Ca2SiTeSe3 (Amm2)

Ca2SiTeSe3 was derived from Ca2SnSe4 (Cmmm; itself a constructed crystal) by replacing Sn by Si, then replacing 25% of the Se by Te in an ordered pattern.

The geometry is from PBEsol (VASP, 450 eV cutoff) under symmetry constraints. Single-point runs followed with the hybrid HSE06 (VASP). Values from the machine-learned potential PET-OMat-S and mBEEF (VASP) follow a separate relaxation.

Computing times, on virtual CPUs of a shared AMD EPYC server
Method | k-points | One run
PBEsol (VASP) | 6×6×10 | 3.6 min on 1 CPU
mBEEF (VASP) | 6×6×10 | 2.7 min on 4 CPUs
HSE06 (VASP) | 6×6×10 | 34 min on 16 CPUs
PET-OMat-S | n/a | under 1 s on 1 CPU
One run is the wall time to compute the 7-atom cell from scratch, at fixed geometry with those k-points, plus any analysis of its bands, orbitals and charges, which differs between methods. HSE06 (VASP) takes its exact exchange from every second k-point along each axis.

Spin-orbit coupling is left out of the properties listed below, though the crystal holds Te. mBEEF is a meta-GGA that was fitted to molecules, solids and adsorption together. mBEEF typically makes a semiconductor's gap 0.5 eV too narrow.

The crystal is orthorhombic (Amm2). Its primitive cell in extended XYZ format, in Å:
7
Lattice="4.1555 -5.9979 0 4.1555 5.9979 0 0 0 3.8684" pbc="T T T"
Ca 6.335 -2.843 0
Ca 6.335 2.843 0
Te 2.203 0 0
Se 5.819 0 0
Se 4.217 -2.512 1.934
Se 4.217 2.512 1.934
Si 4.118 0 1.934

Ca has 5 Se at 2.88 to 2.89 and 1 Te at 3.15 Å; Si has 4 Se at 2.51 to 2.58 and 2 Te at 2.72 Å.

Property | Method and value
Band gap (eV) | PBEsol gives 0.00, HSE06 gives 0.44, mBEEF gives 0.60
Formation energy (eV/atom) | PBEsol gives −1.102, PET-OMat-S gives −1.084, mBEEF gives −1.182
Volume per atom (Å³) | PBEsol gives 27.55, PET-OMat-S gives 28.85, mBEEF gives 28.84
Bulk modulus (GPa) | PBEsol gives 39, PET-OMat-S gives 35
Shear modulus (GPa) | PBEsol gives 24, PET-OMat-S gives 20
Debye temperature from elasticity (K) | PBEsol gives 263, PET-OMat-S gives 247

It has no band gap in PBEsol.

At 0 K, PET-OMat-S finds no imaginary vibration in a supercell of 14 atoms.